Relaxed structures: Im-3m Ta(100) on R-3c ZnCO3(10-14)

6 cells of Ta(100) on 2 of ZnCO3(10-14), with [01-1] along [1-210]; the film is strained by +4.4% and −0.2% in the plane and −2.7% along its normal. The learned potential PET-MAD placed the film on the substrate, for up to three pairs of terminations. DFT then relaxed up to 6 Å on each side of the interface, with the rest of the substrate held and the rest of the film rigid, and the same atoms of each slab alone.

The strained slab of Im-3m Ta(100) alone (Ta42), relaxed in r2SCAN+rVV10:
42
Lattice="4.6472 0 0 0 14.5903 0 0 0 22.4" pbc="T T F"
Ta 3.652 1.677 6.536
Ta 1.329 4.109 6.536
Ta 3.652 6.54 6.536
Ta 1.329 8.972 6.536
Ta 3.652 11.404 6.535
Ta 1.329 13.835 6.535
Ta 1.329 1.677 7.928
Ta 3.653 4.109 7.928
Ta 1.329 6.54 7.928
Ta 3.653 8.972 7.928
Ta 1.329 11.404 7.928
Ta 3.653 13.836 7.928
Ta 3.654 1.678 9.543
Ta 1.33 4.109 9.543
Ta 3.654 6.541 9.543
Ta 1.33 8.973 9.543
Ta 3.654 11.404 9.543
Ta 1.33 13.836 9.543
Ta 1.331 1.678 11.197
Ta 3.654 4.109 11.197
Ta 1.331 6.541 11.197
Ta 3.654 8.973 11.197
Ta 1.331 11.405 11.197
Ta 3.654 13.836 11.197
Ta 3.655 1.677 12.827
Ta 1.331 4.108 12.827
Ta 3.655 6.54 12.827
Ta 1.331 8.972 12.827
Ta 3.655 11.404 12.827
Ta 1.331 13.835 12.827
Ta 1.327 1.675 14.472
Ta 3.651 4.106 14.472
Ta 1.327 6.538 14.472
Ta 3.651 8.97 14.472
Ta 1.327 11.401 14.472
Ta 3.651 13.833 14.472
Ta 3.649 1.674 15.858
Ta 1.326 4.106 15.858
Ta 3.649 6.537 15.858
Ta 1.326 8.969 15.858
Ta 3.649 11.401 15.858
Ta 1.326 13.833 15.858
